Relaxed structures: CaI2 on GeS

In the stack, the two sheets are strained by up to about 3% to share a cell.

The stack (Ca13Ge28I26S28), relaxed in r2SCAN+rVV10:
95
Lattice="11.7293 0 0 -3.8539 19.3469 0 0 0 23.7059" pbc="T T F"
Ge 0.43 2.572 7.007
Ge 6.297 2.576 6.993
Ge 4.066 5.333 7.013
Ge 9.926 5.33 6.988
Ge 1.841 8.096 7.014
Ge 7.701 8.093 6.999
Ge -0.387 10.86 7.01
Ge 5.484 10.861 7.019
Ge -2.612 13.631 7.019
Ge 3.263 13.635 7.013
Ge 1.026 16.402 7.006
Ge 6.891 16.396 7.012
Ge -1.205 19.162 7.016
Ge 4.665 19.161 6.988
S 0.878 14.011 7.244
S 0.278 0.189 7.302
S 6.144 0.192 7.263
S 3.924 2.954 7.296
S 9.789 2.954 7.305
S 1.693 5.715 7.306
S 7.555 5.715 7.303
S -0.536 8.477 7.287
S 5.33 8.48 7.307
S 3.106 11.247 7.276
S 8.967 11.244 7.289
S 6.74 14.011 7.297
S -1.353 16.774 7.27
S 4.514 16.776 7.275
S 3.208 0.193 9.331
S 9.071 0.193 9.304
S 0.991 2.95 9.317
S 6.856 2.949 9.306
S 4.624 5.714 9.326
S 10.479 5.709 9.292
S 2.389 8.479 9.325
S 8.259 8.472 9.305
S 0.162 11.241 9.318
S 6.041 11.248 9.333
S -2.058 14.008 9.33
S 3.805 14.018 9.334
S 1.572 16.778 9.325
S 7.449 16.776 9.327
Ge 3.37 2.578 9.607
Ge 9.227 2.575 9.612
Ge 1.122 5.328 9.609
Ge 7.001 5.331 9.615
Ge -1.095 8.089 9.592
Ge 4.767 8.097 9.615
Ge 2.543 10.869 9.585
Ge 8.423 10.857 9.6
Ge 0.333 13.633 9.556
Ge 6.185 13.637 9.609
Ge -1.894 16.398 9.584
Ge 3.951 16.415 9.589
Ge 1.738 19.173 9.58
Ge 7.59 19.16 9.611
I 6.208 3.639 13.145
I 10.432 5.129 13.144
I 2.924 6.624 13.14
I 7.135 8.108 13.143
I 9.51 0.661 13.158
I 1.992 2.146 13.152
I -0.377 9.612 13.156
I 3.85 11.085 13.166
I 8.047 12.581 13.156
I 0.53 14.069 13.195
I 4.752 15.536 13.171
I -2.783 17.043 13.174
I 1.433 18.508 13.179
Ca 0.307 0.174 14.937
Ca 4.521 1.663 14.932
Ca 8.737 3.149 14.927
Ca 1.225 4.641 14.925
Ca 5.441 6.127 14.924
Ca 9.656 7.613 14.925
Ca 2.142 9.099 14.928
Ca 6.36 10.582 14.932
Ca -1.163 12.073 14.938
Ca 3.062 13.556 14.943
Ca 7.27 15.047 14.94
Ca -0.253 16.541 14.949
Ca 3.973 18.024 14.937
I 7.048 1.163 16.702
I -0.466 2.653 16.703
I 3.748 4.14 16.702
I 7.964 5.627 16.702
I 0.45 7.115 16.703
I 4.664 8.601 16.706
I 8.879 10.09 16.707
I 1.366 11.578 16.707
I 5.582 13.065 16.71
I -1.938 14.556 16.709
I 2.282 16.045 16.706
I 6.494 17.533 16.707
I -1.021 19.024 16.706
